Relaxed surfaces of Ta2Mn3Ir (P63/mmc)

Miller indices refer to the conventional cell with roughly a = 5.0 Å, c = 8.3 Å. A slab's termination, or an adsorbate's site, needn't be the most stable one. Unless it was free, the lattice is the bulk crystal's, which may come from another functional.

A (10-10) slab (8 Ir, 24 Mn and 16 Ta atoms), relaxed in r2SCAN:
48
Lattice="4.9889 0 0 0 8.1964 0 0 0 30.5982" pbc="T T F"
Mn 0 6.147 7.265
Ta 2.494 4.656 7.86
Ta 2.494 7.639 7.86
Mn 1.297 2.049 8.08
Mn 3.692 2.049 8.08
Ir 0 0.007 8.88
Ir 0 4.091 8.88
Mn 1.239 6.147 9.697
Mn 3.75 6.147 9.697
Ta 2.494 0.563 10.355
Mn 0 2.049 10.395
Ta 2.494 3.535 10.355
Mn 2.494 6.147 11.685
Ta 0 4.657 11.812
Ta 0 7.638 11.812
Mn 1.229 2.049 12.413
Mn 3.76 2.049 12.413
Ir 2.494 -0.001 13.182
Ir 2.494 4.099 13.182
Mn 1.236 6.147 13.95
Mn 3.753 6.147 13.95
Ta 0 0.556 14.528
Ta 0 3.542 14.528
Mn 2.494 2.049 14.673
Mn 0 6.147 15.926
Ta 2.494 4.655 16.071
Ta 2.494 7.64 16.071
Mn 1.259 2.049 16.649
Mn 3.73 2.049 16.649
Ir 0 0.001 17.417
Ir 0 4.098 17.417
Mn 1.265 6.147 18.186
Mn 3.724 6.147 18.186
Ta 2.494 0.558 18.787
Ta 2.494 3.54 18.787
Mn 0 2.049 18.914
Ta 0 4.661 20.244
Mn 2.494 6.147 20.204
Ta 0 7.634 20.244
Mn 1.255 2.049 20.902
Mn 3.733 2.049 20.902
Ir 2.494 4.106 21.718
Ir 2.494 8.189 21.718
Mn 1.198 6.147 22.519
Mn 3.791 6.147 22.519
Ta 0 0.558 22.738
Ta 0 3.541 22.738
Mn 2.494 2.049 23.333

A (0001) slab (8 Ir, 24 Mn and 16 Ta atoms), relaxed in r2SCAN with the first 16 atoms held:
48
Lattice="4.9889 0 0 0 8.4655 0 0 0 29.8011" pbc="T T F"
Ir 0 0 12.106
Ir 2.494 4.233 12.106
Ta 2.494 1.361 12.663
Ta 0 5.594 12.663
Mn 0 1.5 14.155
Mn 1.237 3.479 14.155
Mn 3.752 3.479 14.155
Mn 2.494 5.733 14.155
Mn 1.257 7.711 14.155
Mn 3.732 7.711 14.155
Ta 2.494 1.361 15.646
Ta 0 5.594 15.646
Ir 0 0 16.204
Ir 2.494 4.233 16.204
Ta 0 2.871 16.761
Ta 2.494 7.104 16.761
Ta 2.494 1.372 7.695
Ta 0 5.605 7.695
Ir 2.494 4.163 7.966
Ir 0 8.396 7.966
Ta 0 2.828 8.614
Ta 2.494 7.061 8.614
Mn 1.259 0.742 10.039
Mn 3.73 0.742 10.039
Mn 1.236 4.975 10.039
Mn 3.753 4.975 10.039
Mn 2.494 2.73 10.082
Mn 0 6.963 10.082
Ta 0 2.863 11.542
Ta 2.494 7.096 11.542
Mn 1.261 0.754 18.259
Mn 3.728 0.754 18.259
Mn 2.494 2.736 18.256
Mn 1.234 4.987 18.259
Mn 3.755 4.987 18.259
Mn 0 6.969 18.256
Ta 0 2.871 19.719
Ta 2.494 7.104 19.719
Ir 0 0.002 20.293
Ir 2.494 4.235 20.293
Ta 2.494 1.367 20.872
Ta 0 5.599 20.872
Mn 0 1.466 22.384
Mn 1.239 3.504 22.371
Mn 3.75 3.504 22.371
Mn 2.494 5.699 22.384
Mn 1.256 7.737 22.371
Mn 3.733 7.737 22.371

A (10-11) slab (12 Ir, 36 Mn and 24 Ta atoms), relaxed in r2SCAN with the first 24 atoms held:
72
Lattice="9.8262 0 0 -2.533 9.255 0 0 0 25.7798" pbc="T T F"
Ta 2.287 2.822 11.256
Ta 7.2 2.822 11.256
Mn -0.164 1.496 11.942
Mn 4.749 1.496 11.942
Ta 2.321 7.805 11.935
Ta 7.234 7.805 11.935
Ir -0.153 3.992 12.289
Ir 4.76 3.992 12.289
Ta 2.287 0.179 12.642
Ta 7.2 0.179 12.642
Mn -0.142 6.488 12.636
Mn 4.772 6.488 12.636
Ta 2.321 5.163 13.321
Ta 7.234 5.163 13.321
Mn 1.139 2.531 13.915
Mn 3.472 2.503 13.861
Mn 6.053 2.531 13.915
Mn 8.385 2.503 13.861
Ir 4.76 0.363 14.192
Ir 9.673 0.363 14.192
Mn 0.935 7.449 14.469
Mn 5.848 7.449 14.469
Mn -1.398 7.478 14.523
Mn 3.515 7.478 14.523
Ta -0.071 0.942 7.79
Ta 4.843 0.942 7.79
Mn -0.143 8.603 7.912
Mn 4.77 8.603 7.912
Ta -0.084 5.871 8.371
Ta 4.829 5.871 8.371
Ir 2.393 1.929 8.468
Ir 7.306 1.929 8.468
Mn 2.314 4.451 8.537
Mn 7.227 4.451 8.537
Ta 2.318 7.413 8.937
Ta 7.231 7.413 8.937
Ta -0.085 3.165 9.56
Ta 4.828 3.165 9.56
Mn 1.122 0.481 10.07
Mn 3.667 0.491 10.107
Mn 6.035 0.481 10.07
Mn 8.581 0.491 10.107
Ir -0.143 7.61 10.389
Ir 4.77 7.61 10.389
Mn -1.452 5.401 10.643
Mn 3.462 5.401 10.643
Mn 1.168 5.433 10.695
Mn 6.081 5.433 10.695
Ta -0.25 4.814 15.075
Ta 4.663 4.814 15.075
Ta 2.319 0.538 15.701
Ta 7.232 0.538 15.701
Mn 2.229 3.551 15.706
Mn 7.143 3.551 15.706
Ir 2.234 6.019 16.173
Ir 7.147 6.019 16.173
Ta -0.257 2.169 16.492
Ta 4.656 2.169 16.492
Mn 2.22 8.515 16.467
Mn 7.134 8.515 16.467
Ta -0.149 7.215 16.988
Ta 4.764 7.215 16.988
Mn 0.871 4.504 17.727
Mn 5.784 4.504 17.727
Ir 2.138 2.216 17.797
Ir 7.052 2.216 17.797
Mn 3.469 4.49 17.818
Mn 8.382 4.49 17.818
Mn 0.947 0.072 18.39
Mn 5.86 0.072 18.39
Mn 3.439 0.171 18.388
Mn 8.352 0.171 18.388

A (11-20) slab (12 Ir, 36 Mn and 24 Ta atoms, net moment 3.3 μB), relaxed in r2SCAN with the first 24 atoms held:
72
Lattice="8.4655 0 0 0 8.1964 0 0 0 28.6297" pbc="T T F"
Mn 0.754 2.049 12.439
Mn 7.711 6.147 12.439
Mn 4.987 2.049 12.459
Mn 3.479 6.147 12.459
Ir 0 0 13.696
Ta 2.871 0.557 13.696
Mn 6.966 2.049 13.696
Ta 2.871 3.541 13.696
Ir 0 4.098 13.696
Ta 5.594 4.656 13.696
Mn 1.5 6.147 13.696
Ta 5.594 7.639 13.696
Mn 4.987 2.049 14.933
Mn 3.479 6.147 14.933
Mn 0.754 2.049 14.954
Mn 7.711 6.147 14.954
Ir 4.233 0 16.191
Ta 7.104 0.557 16.191
Mn 2.733 2.049 16.191
Ta 7.104 3.541 16.191
Ir 4.233 4.098 16.191
Ta 1.361 4.656 16.191
Mn 5.733 6.147 16.191
Ta 1.361 7.639 16.191
Mn 4.499 2.049 7.247
Mn 3.967 6.147 7.247
Mn 1.004 2.049 7.283
Mn 7.462 6.147 7.283
Mn 6.952 2.049 8.529
Mn 1.513 6.147 8.529
Ir 0 0 8.686
Ir 0 4.098 8.686
Ta 2.818 0.546 8.859
Ta 2.818 3.552 8.859
Ta 5.648 4.644 8.859
Ta 5.648 7.651 8.859
Mn 4.966 2.049 9.821
Mn 3.499 6.147 9.821
Mn 0.708 2.049 9.947
Mn 7.757 6.147 9.947
Ir 4.233 0 11.201
Ta 7.099 0.557 11.203
Mn 2.744 2.049 11.232
Ta 7.099 3.541 11.203
Ir 4.233 4.098 11.201
Ta 1.367 4.656 11.203
Mn 5.721 6.147 11.232
Ta 1.367 7.639 11.203
Mn 0.751 2.049 17.46
Mn 4.996 2.049 17.457
Mn 3.47 6.147 17.457
Mn 7.714 6.147 17.46
Ir 0 0 18.684
Ta 2.854 0.552 18.66
Mn 6.98 2.049 18.701
Ta 2.854 3.547 18.66
Ir 0 4.098 18.684
Ta 5.612 4.65 18.66
Mn 1.485 6.147 18.701
Ta 5.612 7.645 18.66
Mn 4.92 2.049 19.941
Mn 3.546 6.147 19.941
Mn 0.741 2.049 20.209
Mn 7.724 6.147 20.209
Ta 7.03 0.503 20.95
Ta 7.03 3.595 20.95
Ta 1.435 4.601 20.95
Ta 1.435 7.694 20.95
Ir 4.233 0 21.075
Ir 4.233 4.098 21.075
Mn 2.755 2.049 21.625
Mn 5.71 6.147 21.625

A (10-12) slab (8 Ir, 24 Mn and 16 Ta atoms, net moment 2.1 μB), relaxed in r2SCAN with the first 19 atoms held:
48
Lattice="4.9889 0 0 0 11.7833 0 0 0 26.2775" pbc="T T F"
Mn 1.237 6.775 11.044
Mn 3.752 6.775 11.044
Ta 2.494 4.216 11.445
Mn 0 0.348 11.562
Ir 0 2.851 11.991
Ir 2.494 8.742 11.991
Mn 0 5.354 12.42
Ta 2.494 1.485 12.538
Mn 1.237 10.709 12.939
Mn 3.752 10.709 12.939
Ta 0 8.152 13.339
Ta 2.494 6.292 13.588
Mn 1.257 3.734 13.988
Mn 3.732 3.734 13.988
Ta 0 1.175 14.389
Mn 2.494 9.09 14.507
Ir 0 5.701 14.936
Ir 2.494 11.593 14.936
Mn 2.494 2.313 15.364
Ta 0 2.255 7.812
Ta 2.494 0.599 8.005
Mn 1.247 9.805 7.976
Mn 3.742 9.805 7.976
Mn 2.494 3.475 8.317
Ta 0 7.257 8.683
Ir 0 11.742 8.977
Ir 2.494 5.839 9.087
Mn 2.494 8.369 9.411
Ta 0 4.56 9.609
Mn 1.268 2.004 10.011
Mn 3.721 2.004 10.011
Ta 2.494 11.18 10.457
Ta 0 9.325 10.657
Ta 0 10.212 15.474
Mn 1.262 7.67 15.838
Mn 3.727 7.67 15.838
Ta 2.494 5.138 16.267
Ta 0 3.24 16.605
Mn 1.244 0.719 17.026
Mn 3.745 0.719 17.026
Ta 2.494 9.877 17.182
Mn 0 6.164 17.504
Ir 2.494 2.942 17.745
Ir 0 8.709 17.803
Ta 2.494 7.247 18.198
Mn 0 11.014 18.616
Mn 1.264 4.754 18.979
Mn 3.725 4.754 18.979

A (11-22) slab (12 Ir, 36 Mn and 24 Ta atoms), relaxed in r2SCAN with the first 24 atoms held:
72
Lattice="8.4655 0 0 0 9.5954 0 0 0 26.9091" pbc="T T F"
Ta 5.594 2.163 11.712
Ta 7.104 6.961 11.712
Ir 0 1.687 12.001
Mn 3.479 4.081 11.993
Mn 7.711 4.091 12.01
Ir 4.233 6.485 12.001
Mn 0.754 8.878 11.993
Mn 4.987 8.889 12.01
Ta 2.871 1.211 12.291
Ta 1.361 6.009 12.291
Mn 5.733 4.734 13.067
Mn 6.966 9.532 13.067
Ta 1.361 3.46 13.842
Ta 2.871 8.258 13.842
Mn 0.754 0.59 14.141
Mn 4.987 0.58 14.123
Ir 4.233 2.984 14.132
Mn 3.479 5.388 14.141
Mn 7.711 5.378 14.123
Ir 0 7.782 14.132
Ta 7.104 2.508 14.422
Ta 5.594 7.306 14.422
Mn 2.733 1.234 15.198
Mn 1.5 6.031 15.198
Mn 3.247 1.398 7.493
Mn 7.945 1.579 7.466
Mn 0.986 6.196 7.493
Mn 4.753 6.377 7.465
Ta 6.985 4.346 7.721
Ta 5.714 9.144 7.721
Ir 4.166 3.953 7.862
Ir 0.066 8.75 7.862
Ta 1.379 3.464 8.217
Ta 2.854 8.261 8.217
Mn 5.699 2.071 8.678
Mn 6.999 6.868 8.678
Ta 1.331 0.838 9.589
Ta 2.902 5.636 9.589
Ir 4.212 0.37 9.838
Mn 7.682 2.717 9.809
Ir 0.021 5.168 9.838
Mn 5.016 7.515 9.809
Mn 3.478 2.73 9.892
Mn 0.754 7.528 9.892
Ta 5.61 4.707 10.19
Ta 7.089 9.505 10.19
Mn 1.488 3.424 10.953
Mn 2.745 8.222 10.953
Ta 5.611 4.748 15.922
Ta 7.087 9.546 15.922
Mn 0.764 1.916 16.257
Mn 4.989 1.928 16.279
Ir 0.036 4.303 16.287
Mn 3.468 6.714 16.257
Mn 7.709 6.726 16.279
Ir 4.197 9.101 16.287
Ta 2.884 3.826 16.593
Ta 1.348 8.624 16.593
Mn 6.973 2.561 17.327
Mn 5.725 7.359 17.327
Ta 2.884 1.296 18.044
Ta 1.349 6.093 18.043
Ir 8.448 0.672 18.306
Ir 4.25 5.47 18.306
Ta 5.705 0.328 18.402
Ta 6.994 5.126 18.402
Mn 4.939 3.029 18.573
Mn 0.689 3.196 18.573
Mn 7.759 7.827 18.573
Mn 3.544 7.993 18.573
Mn 2.745 3.928 19.638
Mn 1.488 8.726 19.638

A (21-30) slab (16 Ir, 48 Mn and 32 Ta atoms), relaxed in r2SCAN:
96
Lattice="8.1964 0 0 0 13.0852 0 0 0 27.3481" pbc="T T F"
Mn 2.049 4.289 7.42
Mn 6.147 9.777 7.43
Mn 6.147 3.641 7.556
Ta 0.61 11.08 7.844
Ta 3.488 11.08 7.844
Mn 2.049 0.587 8.021
Mn 2.049 6.895 7.985
Ir 4.102 8.398 8.168
Ir 8.192 8.398 8.168
Mn 6.147 12.029 8.374
Ta 4.616 5.702 8.706
Ta 7.678 5.702 8.706
Ta 0.56 2.782 9.247
Ta 3.538 2.782 9.247
Mn 2.049 9.321 9.173
Mn 6.147 1.488 9.365
Mn 6.147 7.945 9.389
Ir 4.1 0.014 9.532
Ir 8.194 0.014 9.532
Mn 2.049 5.095 9.795
Mn 2.049 11.673 9.944
Mn 6.147 3.679 10.026
Ta 4.636 10.269 10.253
Ta 7.659 10.269 10.253
Mn 2.049 0.955 10.724
Ta 0.562 7.382 10.718
Ta 3.536 7.382 10.718
Mn 6.147 6.076 11.031
Mn 6.147 12.59 10.98
Ir 0.001 4.628 11.263
Ir 4.097 4.628 11.263
Mn 2.049 3.206 11.537
Mn 2.049 9.725 11.47
Mn 6.147 8.296 11.737
Ta 4.656 1.857 11.851
Ta 7.638 1.857 11.851
Ta 0.548 12.073 12.259
Ta 3.55 12.073 12.259
Mn 2.049 5.598 12.397
Mn 6.147 4.166 12.642
Mn 6.147 10.732 12.655
Ir 0.002 9.286 12.879
Ir 4.097 9.286 12.879
Mn 2.049 1.285 13.063
Mn 2.049 7.838 13.115
Mn 6.147 12.937 13.335
Ta 4.652 6.509 13.448
Ta 7.643 6.509 13.448
Ta 0.554 3.61 13.902
Ta 3.544 3.61 13.902
Mn 2.049 10.266 14.015
Mn 6.147 2.28 14.235
Mn 6.147 8.834 14.286
Ir 4.1 0.832 14.471
Ir 8.195 0.832 14.471
Mn 2.049 5.952 14.709
Mn 2.049 12.472 14.695
Mn 6.147 4.52 14.954
Ta 4.646 11.131 15.091
Ta 7.648 11.131 15.091
Ta 0.558 8.261 15.499
Ta 3.54 8.261 15.499
Mn 2.049 1.822 15.613
Mn 6.147 6.913 15.813
Mn 6.147 0.393 15.879
Ir 4.099 5.49 16.087
Ir 8.195 5.49 16.087
Mn 2.049 4.042 16.319
Mn 2.049 10.614 16.369
Ta 4.661 2.736 16.632
Ta 7.634 2.736 16.632
Mn 6.147 9.164 16.626
Ta 0.538 12.934 17.097
Ta 3.56 12.934 17.097
Mn 2.049 6.439 17.324
Mn 6.147 11.531 17.406
Mn 6.147 5.023 17.555
Ir 0.002 10.105 17.817
Ir 4.096 10.105 17.817
Mn 2.049 2.173 17.96
Mn 2.049 8.631 17.985
Ta 4.658 7.336 18.103
Ta 7.636 7.336 18.103
Mn 6.147 0.798 18.176
Ta 0.519 4.416 18.644
Ta 3.58 4.416 18.644
Mn 2.049 11.174 18.977
Ir 0.005 1.719 19.183
Ir 4.093 1.719 19.183
Mn 6.147 9.533 19.329
Mn 6.147 3.223 19.366
Ta 4.709 12.124 19.507
Ta 7.586 12.124 19.507
Mn 2.049 6.478 19.795
Mn 2.049 0.342 19.921
Mn 6.147 5.831 19.932
